Relaxed structures from a DFT study of the surface groups on TiN(111), with a full layer of NH in the places of the next N

They can include metastable forms, forms that only their symmetry keeps from distorting, and reference structures, such as a clean host or a free molecule. Many lattices were held, and may come from another functional. Learned potentials proposed many of the starting structures, and made any amorphous part.

A slab (12 H, 48 N, 12 O and 48 Ti atoms), relaxed in r2SCAN+rVV10 with the first 48 atoms held:
120
Lattice="10.3475 0 0 -5.1737 8.9612 0 0 0 20" pbc="T T F"
O 1.725 0 4.75
O 6.898 0 4.75
O -0.862 1.494 4.75
O 4.311 1.494 4.75
O 1.725 2.987 4.75
O 6.898 2.987 4.75
O -0.862 4.481 4.75
O 4.311 4.481 4.75
O -3.449 5.974 4.75
O 1.725 5.974 4.75
O -0.862 7.468 4.75
O 4.311 7.468 4.75
Ti 3.449 0 5.7
Ti 8.623 0 5.7
Ti 0.862 1.494 5.7
Ti 6.036 1.494 5.7
Ti -1.725 2.987 5.7
Ti 3.449 2.987 5.7
Ti 0.862 4.481 5.7
Ti 6.036 4.481 5.7
Ti -1.725 5.974 5.7
Ti 3.449 5.974 5.7
Ti -4.311 7.468 5.7
Ti 0.862 7.468 5.7
N 0 0 6.92
N 5.174 0 6.92
N 2.587 1.494 6.92
N 7.761 1.494 6.92
N 0 2.987 6.92
N 5.174 2.987 6.92
N -2.587 4.481 6.92
N 2.587 4.481 6.92
N 0 5.974 6.92
N 5.174 5.974 6.92
N -2.587 7.468 6.92
N 2.587 7.468 6.92
Ti 1.725 0 8.139
Ti 6.898 0 8.139
Ti -0.862 1.494 8.139
Ti 4.311 1.494 8.139
Ti 1.725 2.987 8.139
Ti 6.898 2.987 8.139
Ti -0.862 4.481 8.139
Ti 4.311 4.481 8.139
Ti -3.449 5.974 8.139
Ti 1.725 5.974 8.139
Ti -0.862 7.468 8.139
Ti 4.311 7.468 8.139
N 3.449 0 9.36
N 8.623 0 9.36
N 0.863 1.494 9.36
N 6.036 1.494 9.36
N -1.724 2.987 9.36
N 3.449 2.987 9.36
N 0.863 4.481 9.36
N 6.036 4.481 9.36
N -1.724 5.974 9.36
N 3.449 5.974 9.36
N -4.311 7.468 9.36
N 0.863 7.468 9.36
Ti 0.001 0.001 10.585
Ti 5.175 0.001 10.585
Ti 2.588 1.495 10.584
Ti 7.761 1.495 10.585
Ti 0.001 2.988 10.584
Ti 5.175 2.988 10.584
Ti -2.586 4.482 10.584
Ti 2.588 4.482 10.584
Ti 0.001 5.975 10.585
Ti 5.174 5.975 10.584
Ti -2.586 7.469 10.584
Ti 2.588 7.469 10.585
N 1.725 0 11.801
N 6.899 0 11.801
N -0.862 1.494 11.801
N 4.312 1.494 11.801
N 1.725 2.987 11.801
N 6.899 2.987 11.801
N -0.862 4.481 11.801
N 4.312 4.481 11.801
N -3.449 5.974 11.801
N 1.725 5.974 11.801
N -0.862 7.468 11.801
N 4.312 7.468 11.801
Ti 3.451 0.002 13.034
Ti 8.624 0.003 13.033
Ti 0.864 1.496 13.034
Ti 6.038 1.496 13.034
Ti -1.723 2.989 13.033
Ti 3.451 2.99 13.034
Ti 0.864 4.483 13.033
Ti 6.038 4.483 13.033
Ti -1.723 5.976 13.034
Ti 3.451 5.977 13.033
Ti -4.31 7.47 13.034
Ti 0.864 7.47 13.033
N 0 0 14.105
N 5.173 0 14.105
N 2.587 1.493 14.105
N 7.76 1.493 14.105
N 0 2.986 14.105
N 5.174 2.987 14.105
N -2.587 4.48 14.105
N 2.587 4.48 14.105
N 0 5.974 14.105
N 5.174 5.974 14.105
N -2.587 7.467 14.105
N 2.587 7.467 14.105
H 2.584 1.489 15.12
H 7.758 1.489 15.121
H -0.003 2.981 15.12
H 5.171 2.983 15.12
H 2.584 4.477 15.12
H 7.757 4.475 15.12
H -0.003 5.967 15.12
H 5.171 5.968 15.12
H -2.59 7.462 15.12
H 2.585 7.462 15.121
H -0.002 8.956 15.12
H 5.169 8.955 15.12

A slab (12 H, 48 N, 12 O and 48 Ti atoms), relaxed in rev-vdW-DF2 with the first 48 atoms held:
120
Lattice="10.3475 0 0 -5.1737 8.9612 0 0 0 20" pbc="T T F"
O 1.725 0 4.75
O 6.898 0 4.75
O -0.862 1.494 4.75
O 4.311 1.494 4.75
O 1.725 2.987 4.75
O 6.898 2.987 4.75
O -0.862 4.481 4.75
O 4.311 4.481 4.75
O -3.449 5.974 4.75
O 1.725 5.974 4.75
O -0.862 7.468 4.75
O 4.311 7.468 4.75
Ti 3.449 0 5.7
Ti 8.623 0 5.7
Ti 0.862 1.494 5.7
Ti 6.036 1.494 5.7
Ti -1.725 2.987 5.7
Ti 3.449 2.987 5.7
Ti 0.862 4.481 5.7
Ti 6.036 4.481 5.7
Ti -1.725 5.974 5.7
Ti 3.449 5.974 5.7
Ti -4.311 7.468 5.7
Ti 0.862 7.468 5.7
N 0 0 6.92
N 5.174 0 6.92
N 2.587 1.494 6.92
N 7.761 1.494 6.92
N 0 2.987 6.92
N 5.174 2.987 6.92
N -2.587 4.481 6.92
N 2.587 4.481 6.92
N 0 5.974 6.92
N 5.174 5.974 6.92
N -2.587 7.468 6.92
N 2.587 7.468 6.92
Ti 1.725 0 8.139
Ti 6.898 0 8.139
Ti -0.862 1.494 8.139
Ti 4.311 1.494 8.139
Ti 1.725 2.987 8.139
Ti 6.898 2.987 8.139
Ti -0.862 4.481 8.139
Ti 4.311 4.481 8.139
Ti -3.449 5.974 8.139
Ti 1.725 5.974 8.139
Ti -0.862 7.468 8.139
Ti 4.311 7.468 8.139
N 3.449 0 9.363
N 8.623 0 9.362
N 0.863 1.494 9.363
N 6.036 1.494 9.362
N -1.724 2.987 9.362
N 3.449 2.987 9.362
N 0.863 4.481 9.362
N 6.036 4.481 9.362
N -1.724 5.975 9.363
N 3.449 5.975 9.362
N -4.311 7.468 9.363
N 0.863 7.468 9.362
Ti 0.001 0.001 10.589
Ti 5.175 0.001 10.589
Ti 2.588 1.495 10.589
Ti 7.762 1.495 10.589
Ti 0.001 2.989 10.589
Ti 5.175 2.989 10.589
Ti -2.586 4.482 10.589
Ti 2.588 4.482 10.589
Ti 0.001 5.976 10.589
Ti 5.174 5.976 10.589
Ti -2.586 7.469 10.589
Ti 2.588 7.469 10.589
N 1.725 0.001 11.806
N 6.899 0 11.806
N -0.862 1.494 11.806
N 4.312 1.494 11.806
N 1.725 2.988 11.806
N 6.899 2.988 11.806
N -0.862 4.481 11.806
N 4.312 4.481 11.806
N -3.449 5.975 11.806
N 1.725 5.975 11.806
N -0.862 7.468 11.806
N 4.312 7.468 11.806
Ti 3.451 0.002 13.038
Ti 8.624 0.002 13.037
Ti 0.863 1.496 13.038
Ti 6.037 1.496 13.038
Ti -1.723 2.989 13.037
Ti 3.451 2.99 13.038
Ti 0.864 4.483 13.037
Ti 6.037 4.483 13.037
Ti -1.723 5.976 13.038
Ti 3.451 5.977 13.037
Ti -4.31 7.47 13.038
Ti 0.864 7.47 13.037
N 0 0 14.121
N 5.174 0 14.121
N 2.587 1.493 14.121
N 7.761 1.493 14.121
N 0 2.987 14.121
N 5.174 2.987 14.121
N -2.587 4.481 14.121
N 2.587 4.48 14.121
N 0 5.974 14.121
N 5.174 5.974 14.121
N -2.587 7.467 14.121
N 2.587 7.468 14.121
H 2.584 1.49 15.146
H 7.759 1.489 15.146
H -0.003 2.982 15.146
H 5.171 2.983 15.146
H 2.585 4.477 15.146
H 7.757 4.476 15.146
H -0.002 5.968 15.146
H 5.171 5.969 15.146
H -2.59 7.463 15.146
H 2.585 7.463 15.146
H -0.001 8.957 15.146
H 5.169 8.956 15.146

A slab (12 H, 48 N, 12 O and 48 Ti atoms), relaxed in PBEsol with the first 48 atoms held:
120
Lattice="10.3475 0 0 -5.1737 8.9612 0 0 0 20" pbc="T T F"
O 1.725 0 4.75
O 6.898 0 4.75
O -0.862 1.494 4.75
O 4.311 1.494 4.75
O 1.725 2.987 4.75
O 6.898 2.987 4.75
O -0.862 4.481 4.75
O 4.311 4.481 4.75
O -3.449 5.974 4.75
O 1.725 5.974 4.75
O -0.862 7.468 4.75
O 4.311 7.468 4.75
Ti 3.449 0 5.7
Ti 8.623 0 5.7
Ti 0.862 1.494 5.7
Ti 6.036 1.494 5.7
Ti -1.725 2.987 5.7
Ti 3.449 2.987 5.7
Ti 0.862 4.481 5.7
Ti 6.036 4.481 5.7
Ti -1.725 5.974 5.7
Ti 3.449 5.974 5.7
Ti -4.311 7.468 5.7
Ti 0.862 7.468 5.7
N 0 0 6.92
N 5.174 0 6.92
N 2.587 1.494 6.92
N 7.761 1.494 6.92
N 0 2.987 6.92
N 5.174 2.987 6.92
N -2.587 4.481 6.92
N 2.587 4.481 6.92
N 0 5.974 6.92
N 5.174 5.974 6.92
N -2.587 7.468 6.92
N 2.587 7.468 6.92
Ti 1.725 0 8.139
Ti 6.898 0 8.139
Ti -0.862 1.494 8.139
Ti 4.311 1.494 8.139
Ti 1.725 2.987 8.139
Ti 6.898 2.987 8.139
Ti -0.862 4.481 8.139
Ti 4.311 4.481 8.139
Ti -3.449 5.974 8.139
Ti 1.725 5.974 8.139
Ti -0.862 7.468 8.139
Ti 4.311 7.468 8.139
N 3.45 0.001 9.348
N 8.623 0.001 9.347
N 0.863 1.494 9.347
N 6.037 1.494 9.347
N -1.724 2.988 9.347
N 3.45 2.988 9.347
N 0.863 4.481 9.347
N 6.037 4.481 9.347
N -1.724 5.975 9.347
N 3.45 5.975 9.347
N -4.311 7.469 9.347
N 0.863 7.468 9.347
Ti 0.001 0.002 10.563
Ti 5.176 0.002 10.564
Ti 2.588 1.496 10.563
Ti 7.762 1.496 10.563
Ti 0.001 2.989 10.563
Ti 5.175 2.989 10.563
Ti -2.585 4.483 10.563
Ti 2.588 4.483 10.563
Ti 0.001 5.976 10.563
Ti 5.175 5.976 10.563
Ti -2.585 7.47 10.563
Ti 2.588 7.47 10.563
N 1.726 0.001 11.769
N 6.899 0.001 11.769
N -0.861 1.495 11.769
N 4.312 1.495 11.769
N 1.726 2.988 11.769
N 6.899 2.988 11.769
N -0.861 4.482 11.769
N 4.312 4.482 11.769
N -3.448 5.975 11.769
N 1.725 5.975 11.769
N -0.861 7.469 11.769
N 4.312 7.469 11.769
Ti 3.451 0.003 12.988
Ti 8.624 0.003 12.988
Ti 0.864 1.496 12.989
Ti 6.038 1.497 12.988
Ti -1.723 2.99 12.988
Ti 3.451 2.99 12.988
Ti 0.865 4.483 12.988
Ti 6.038 4.484 12.988
Ti -1.722 5.977 12.989
Ti 3.451 5.978 12.988
Ti -4.31 7.471 12.988
Ti 0.864 7.471 12.988
N 0.001 0.001 14.062
N 5.174 0.001 14.062
N 2.588 1.494 14.062
N 7.761 1.494 14.062
N 0.001 2.988 14.062
N 5.174 2.988 14.062
N -2.586 4.482 14.062
N 2.588 4.481 14.062
N 0.001 5.975 14.062
N 5.174 5.975 14.062
N -2.586 7.468 14.062
N 2.587 7.468 14.062
H 2.585 1.49 15.087
H 7.759 1.49 15.087
H -0.002 2.983 15.087
H 5.171 2.984 15.087
H 2.585 4.478 15.087
H 7.758 4.476 15.087
H -0.002 5.969 15.087
H 5.172 5.969 15.087
H -2.589 7.464 15.087
H 2.585 7.463 15.087
H -0.001 8.958 15.087
H 5.17 8.957 15.087
